Relaxed point defects in Mn2FeO5 (Cmcm)

Each is one defect in a periodic cell, named by the atoms that it adds and removes. Nearby atoms may have rearranged, and its site needn't be the most stable one. Unless it was free, the lattice is the bulk crystal's, which may come from another functional.

One O vacancy (Fe10Mn20O49, net moment 22 μB), relaxed in r2SCAN:
79
Lattice="0 -9.4541 0 0 0 9.5572 -9.5883 4.7271 0" pbc="T T T"
O -3.874 -3.002 0.484
O -5.715 1.725 0.484
Mn 0 -8.119 0.601
O -1.979 -7.609 0.569
Mn -5.778 -3.486 0.639
Mn -1.928 -3.397 0.561
O 0 -3.004 0.596
O -7.609 -2.882 0.569
Mn -3.81 1.241 0.639
Mn -7.66 1.33 0.561
O -5.583 -5.328 1.092
O -2.026 -5.165 1.087
O -4.005 -0.601 1.092
O 0 -0.465 1.148
O -7.563 -0.438 1.087
O 0 -7.26 2.342
O -3.848 -7.428 2.448
Fe -1.965 -6.544 2.389
O -5.74 -2.701 2.448
O -1.965 -2.608 2.377
Fe -3.86 -1.937 2.371
Fe 0 -1.889 2.411
Fe -7.624 -1.817 2.389
O -7.623 2.119 2.377
Fe -5.728 2.79 2.371
O -5.773 -5.311 3.695
O -2.002 -5.136 3.674
O -3.815 -0.584 3.695
O 0 -0.545 3.707
O -7.587 -0.409 3.674
O 0 -3.149 3.998
Mn 0 -8.111 4.083
O -1.835 -7.541 4.229
Mn -5.756 -3.527 4.233
Mn -1.864 -3.387 4.198
O -7.753 -2.814 4.229
Mn -3.832 1.2 4.233
Mn -7.724 1.34 4.198
O -3.734 -3.051 4.317
O -5.855 1.676 4.317
O -1.867 -1.755 5.317
O -7.721 2.972 5.317
O -3.964 -6.524 5.412
Mn -5.809 -6.137 5.359
Mn -2.035 -5.961 5.359
O -5.624 -1.797 5.412
Mn -3.779 -1.41 5.359
Mn -7.554 -1.234 5.359
Mn 0 -1.164 5.435
O 0 -8.702 5.822
O -5.825 -4.346 5.9
O -1.738 -4.217 5.873
O -3.763 0.381 5.9
O -7.85 0.51 5.873
O -1.833 -6.801 7.112
O -7.755 -2.074 7.112
Fe -5.752 -2.902 7.175
Fe -1.857 -2.853 7.185
O -3.747 -2.195 7.157
O 0 -2.007 7.223
Fe -3.836 1.825 7.175
Fe -7.732 1.874 7.185
O -5.841 2.532 7.157
Fe 0 -7.581 7.263
O -1.834 -4.229 8.449
O -7.754 0.498 8.449
O 0 -8.952 8.496
O -5.866 -4.271 8.489
O -3.722 0.456 8.489
O -3.85 -6.342 8.72
O -5.738 -1.615 8.72
O 0 -6.404 9.041
Mn -5.717 -6.076 8.964
Mn -1.94 -6.003 8.972
Mn -7.648 -1.276 8.972
Mn -3.872 -1.349 8.964
Mn 0 -1.278 9.047
O -1.942 -1.737 9.062
O -7.646 2.99 9.062
